Relaxed structures: P4/nmm CaHCl(001) on I-4 Cu2ZnSnS4(100)

4 cells of CaHCl(001) on 1 of Cu2ZnSnS4(100), with [110] along [010]; the film is strained by +0.2% and +0.0% in the plane and +0.0% along its normal. The learned potential PET-MAD placed the film on the substrate, for up to three pairs of terminations. DFT then relaxed up to 6 Å on each side of the interface, with the rest of the substrate held and the rest of the film rigid, and the same atoms of each slab alone.

The interface (24 Ca, 24 Cl, 18 Cu, 24 H, 36 S, 9 Sn and 9 Zn atoms), relaxed in r2SCAN+rVV10:
144
Lattice="5.3958 0 0 0 10.7689 0 0 0 60.48" pbc="T T F"
S 1.429 9.623 7.607
S 3.938 6.584 7.671
Sn 2.661 8.156 8.92
Cu 0.255 10.191 9.313
Zn 5.148 5.97 9.371
Cu 2.686 2.675 10.138
S 1.24 1.166 10.465
S 4.138 4.163 10.517
S 1.423 6.748 10.615
S 4.058 9.38 10.595
Cu 2.729 5.372 11.892
Cu 0.019 8.05 11.876
Zn 2.709 10.719 11.889
Sn 0.029 2.676 11.98
S 4.102 6.687 13.191
S 1.262 9.462 13.229
S 1.463 4.11 13.326
S 3.975 1.28 13.354
Cu 0 0 14.618
Cu 2.698 2.692 14.618
Zn 0 5.385 14.618
Sn 2.698 8.077 14.618
S 1.393 1.3 15.888
S 3.968 4.085 15.923
S 1.305 6.684 16.045
S 4.125 9.469 16.011
Zn 2.698 0 17.316
Sn 0 2.692 17.316
Cu 2.698 5.385 17.316
Cu 0 8.077 17.316
S 4.091 6.684 18.586
S 1.27 9.469 18.621
S 4.003 1.3 18.743
S 1.428 4.085 18.708
Cu 0 0 20.014
Cu 2.698 2.692 20.014
Zn 0 5.385 20.014
Sn 2.698 8.077 20.014
S 1.393 1.3 21.284
S 3.968 4.085 21.319
S 1.305 6.684 21.441
S 4.125 9.469 21.406
Zn 2.698 0 22.711
Sn 0 2.692 22.711
Cu 2.698 5.385 22.711
Cu 0 8.077 22.711
S 4.091 6.684 23.982
S 1.27 9.469 24.017
S 4.003 1.3 24.139
S 1.428 4.085 24.104
Cu 0 0 25.409
Cu 2.698 2.692 25.409
Zn 0 5.385 25.409
Sn 2.698 8.077 25.409
S 1.43 1.275 26.678
S 3.93 4.112 26.7
S 1.291 6.682 26.831
S 4.145 9.461 26.791
Sn 5.359 2.666 28.027
Cu 2.638 5.345 28.131
Cu 5.368 8.047 28.141
Zn 2.724 10.733 28.142
S 3.955 6.748 29.375
S 1.376 9.353 29.385
S 1.245 4.134 29.507
S 4.166 1.19 29.58
Cu 2.71 2.68 29.976
Zn 0.187 5.926 30.622
Cu 5.217 10.213 30.628
Sn 2.738 8.146 31.089
S 1.491 6.51 32.26
S 3.96 9.706 32.298
Cl 4.062 1.431 34.43
Cl 1.339 3.942 34.412
Cl 4.064 6.638 34.449
Cl 1.336 9.456 34.478
Ca 1.349 6.699 35.533
Ca 4.05 9.416 35.51
Ca 1.352 1.341 35.613
Ca 4.05 4.009 35.625
H 2.704 8.054 36.834
H 5.393 8.054 36.84
H 0.006 2.676 36.901
H 2.697 2.676 36.897
H 0.017 5.362 36.87
H 2.685 5.362 36.866
H 2.717 10.755 36.861
H 5.382 10.755 36.864
Ca 4.05 1.319 38.199
Ca 1.351 4.025 38.207
Ca 4.049 6.721 38.165
Ca 1.351 9.398 38.152
Cl 1.352 1.327 39.229
Cl 4.049 4.02 39.229
Cl 1.352 6.712 39.229
Cl 4.049 9.404 39.229
Cl 4.049 1.327 41.273
Cl 1.352 4.02 41.273
Cl 4.049 6.712 41.273
Cl 1.352 9.404 41.273
Ca 1.352 1.327 42.333
Ca 4.049 4.02 42.333
Ca 1.352 6.712 42.333
Ca 4.049 9.404 42.333
H 0.003 2.674 43.655
H 2.7 2.674 43.655
H 0.003 5.366 43.655
H 2.7 5.366 43.655
H 0.003 8.058 43.655
H 2.7 8.058 43.655
H 0.003 10.75 43.655
H 2.7 10.75 43.655
Ca 4.049 1.327 44.978
Ca 1.352 4.02 44.978
Ca 4.049 6.712 44.978
Ca 1.352 9.404 44.978
Cl 1.352 1.327 46.037
Cl 4.049 4.02 46.037
Cl 1.352 6.712 46.037
Cl 4.049 9.404 46.037
Cl 4.049 1.327 48.081
Cl 1.352 4.02 48.081
Cl 4.049 6.712 48.081
Cl 1.352 9.404 48.081
Ca 1.347 1.329 49.138
Ca 4.045 4.021 49.138
Ca 1.347 6.714 49.138
Ca 4.045 9.406 49.138
H 2.696 2.676 50.449
H 5.395 2.676 50.45
H 2.697 5.369 50.45
H 5.394 5.368 50.449
H 2.696 8.06 50.449
H 5.395 8.061 50.45
H 2.697 10.753 50.45
H 5.394 10.753 50.449
Ca 4.048 1.334 51.757
Ca 1.35 4.027 51.757
Ca 4.048 6.719 51.757
Ca 1.35 9.411 51.757
Cl 1.351 1.337 52.904
Cl 4.049 4.029 52.904
Cl 1.351 6.721 52.904
Cl 4.049 9.414 52.904

The strained slab of P4/nmm CaHCl(001) alone (24 Ca, 24 Cl and 24 H atoms), relaxed in r2SCAN+rVV10:
72
Lattice="5.3958 0 0 0 10.7689 0 0 0 32" pbc="T T F"
Cl 4.048 1.327 6.75
Cl 1.35 4.014 6.748
Cl 4.048 6.707 6.753
Cl 1.348 9.402 6.753
Ca 1.349 1.328 7.902
Ca 4.048 4.017 7.902
Ca 1.349 6.708 7.898
Ca 4.048 9.403 7.897
H 0 2.668 9.207
H 2.698 2.667 9.208
H 0.001 5.359 9.205
H 2.697 5.36 9.206
H 0 8.053 9.205
H 2.699 8.052 9.204
H 2.699 10.745 9.204
H 5.394 10.745 9.205
Ca 4.049 1.32 10.52
Ca 1.351 4.015 10.52
Ca 4.049 6.708 10.515
Ca 1.351 9.397 10.514
Cl 1.352 1.319 11.577
Cl 4.05 4.011 11.577
Cl 1.352 6.704 11.577
Cl 4.05 9.396 11.577
Cl 4.05 1.319 13.621
Cl 1.352 4.011 13.621
Cl 4.05 6.704 13.621
Cl 1.352 9.396 13.621
Ca 1.352 1.319 14.681
Ca 4.05 4.011 14.681
Ca 1.352 6.704 14.681
Ca 4.05 9.396 14.681
H 0.003 2.665 16.003
H 2.701 2.665 16.003
H 0.003 5.358 16.003
H 2.701 5.358 16.003
H 0.003 8.05 16.003
H 2.701 8.05 16.003
H 0.003 10.742 16.003
H 2.701 10.742 16.003
Ca 4.05 1.319 17.326
Ca 1.352 4.011 17.326
Ca 4.05 6.704 17.326
Ca 1.352 9.396 17.326
Cl 1.352 1.319 18.385
Cl 4.05 4.011 18.385
Cl 1.352 6.704 18.385
Cl 4.05 9.396 18.385
Cl 4.05 1.319 20.429
Cl 1.352 4.011 20.429
Cl 4.05 6.704 20.429
Cl 1.352 9.396 20.429
Ca 1.347 1.321 21.486
Ca 4.045 4.013 21.486
Ca 1.347 6.706 21.486
Ca 4.045 9.398 21.486
H 0 2.668 22.797
H 2.696 2.668 22.797
H 2.698 5.361 22.797
H 5.394 5.36 22.797
H 0 8.053 22.797
H 2.696 8.052 22.797
H 2.698 10.745 22.797
H 5.394 10.745 22.797
Ca 4.049 1.326 24.105
Ca 1.351 4.018 24.105
Ca 4.049 6.711 24.105
Ca 1.351 9.403 24.105
Cl 1.352 1.329 25.252
Cl 4.05 4.021 25.252
Cl 1.352 6.713 25.252
Cl 4.05 9.405 25.252

The interface (24 Ca, 24 Cl, 18 Cu, 24 H, 36 S, 9 Sn and 9 Zn atoms), relaxed in r2SCAN+rVV10:
144
Lattice="5.3958 0 0 0 10.7689 0 0 0 60.48" pbc="T T F"
S 1.843 4.797 7.922
S 3.369 6.274 8.026
Sn 2.123 8.341 9.136
Zn 5.387 5.524 9.312
Cu 2.264 3.329 9.511
Cu 0.347 10.395 9.901
S 1.499 1.409 10.444
S 4.068 4.079 10.597
S 4.008 9.297 10.609
S 1.252 6.74 10.82
Cu 2.706 5.37 11.915
Zn 2.773 10.751 11.908
Sn 0.036 2.68 12
Cu 5.345 8.118 12.062
S 4.066 6.667 13.267
S 1.294 9.521 13.277
S 4.011 1.289 13.393
S 1.458 4.083 13.375
Cu 0 0 14.672
Cu 2.698 2.692 14.672
Zn 0 5.385 14.672
Sn 2.698 8.077 14.672
S 1.393 1.3 15.943
S 3.968 4.085 15.977
S 1.305 6.684 16.1
S 4.125 9.469 16.065
Zn 2.698 0 17.37
Sn 0 2.692 17.37
Cu 2.698 5.385 17.37
Cu 0 8.077 17.37
S 4.091 6.684 18.641
S 1.27 9.469 18.675
S 4.003 1.3 18.797
S 1.428 4.085 18.763
Cu 0 0 20.068
Cu 2.698 2.692 20.068
Zn 0 5.385 20.068
Sn 2.698 8.077 20.068
S 1.393 1.3 21.338
S 3.968 4.085 21.373
S 1.305 6.684 21.495
S 4.125 9.469 21.461
Zn 2.698 0 22.766
Sn 0 2.692 22.766
Cu 2.698 5.385 22.766
Cu 0 8.077 22.766
S 4.091 6.684 24.036
S 1.27 9.469 24.071
S 4.003 1.3 24.193
S 1.428 4.085 24.159
Cu 0 0 25.464
Cu 2.698 2.692 25.464
Zn 0 5.385 25.464
Sn 2.698 8.077 25.464
S 1.386 1.288 26.742
S 3.935 4.091 26.768
S 1.322 6.684 26.876
S 4.105 9.517 26.861
Sn 5.345 2.664 28.127
Cu 0.066 8.163 28.107
Cu 2.703 5.425 28.209
Zn 2.609 10.734 28.213
S 4.181 6.76 29.323
S 1.345 4.073 29.497
S 1.425 9.296 29.56
S 3.899 1.372 29.69
Cu 5.148 10.456 30.27
Cu 3.074 3.227 30.616
Zn 0.073 5.54 30.783
Sn 3.358 8.402 31.025
S 2.038 6.277 32.038
S 3.583 4.752 32.079
Cl 4.126 1.444 34.046
Cl 1.487 9.609 34.023
Cl 1.291 4.017 34.221
Cl 4.303 7.067 34.214
Ca 4.112 4.155 35.195
Ca 1.495 6.909 35.197
Ca 1.44 1.466 35.282
Ca 4.176 9.62 35.291
H 0.106 5.544 36.527
H 2.809 5.541 36.495
H 2.812 8.252 36.549
H 0.116 0.154 36.572
H 2.806 0.155 36.571
H 0.061 2.812 36.575
H 2.801 2.828 36.551
H 0.161 8.268 36.57
Ca 1.442 4.195 37.821
Ca 4.173 6.887 37.825
Ca 4.15 1.51 37.89
Ca 1.469 9.573 37.892
Cl 1.46 1.503 38.918
Cl 4.158 4.195 38.918
Cl 1.46 6.887 38.918
Cl 4.158 9.579 38.918
Cl 4.158 1.503 40.962
Cl 1.46 4.195 40.962
Cl 4.158 6.887 40.962
Cl 1.46 9.579 40.962
Ca 1.46 1.503 42.022
Ca 4.158 4.195 42.022
Ca 1.46 6.887 42.022
Ca 4.158 9.579 42.022
H 0.111 0.157 43.344
H 2.809 0.157 43.344
H 0.111 2.849 43.344
H 2.809 2.849 43.344
H 0.111 5.541 43.344
H 2.809 5.541 43.344
H 0.111 8.233 43.344
H 2.809 8.233 43.344
Ca 4.158 1.503 44.667
Ca 1.46 4.195 44.667
Ca 4.158 6.887 44.667
Ca 1.46 9.579 44.667
Cl 1.46 1.503 45.726
Cl 4.158 4.195 45.726
Cl 1.46 6.887 45.726
Cl 4.158 9.579 45.726
Cl 4.158 1.503 47.77
Cl 1.46 4.195 47.77
Cl 4.158 6.887 47.77
Cl 1.46 9.579 47.77
Ca 1.455 1.505 48.827
Ca 4.153 4.197 48.827
Ca 1.455 6.889 48.827
Ca 4.153 9.581 48.827
H 0.106 0.159 50.138
H 2.805 0.16 50.139
H 0.107 2.852 50.139
H 2.804 2.851 50.138
H 0.106 5.544 50.138
H 2.805 5.544 50.139
H 0.107 8.236 50.139
H 2.804 8.236 50.138
Ca 4.156 1.51 51.446
Ca 1.458 4.202 51.446
Ca 4.156 6.894 51.446
Ca 1.458 9.586 51.446
Cl 1.46 1.512 52.593
Cl 4.157 4.205 52.593
Cl 1.46 6.897 52.593
Cl 4.157 9.589 52.593
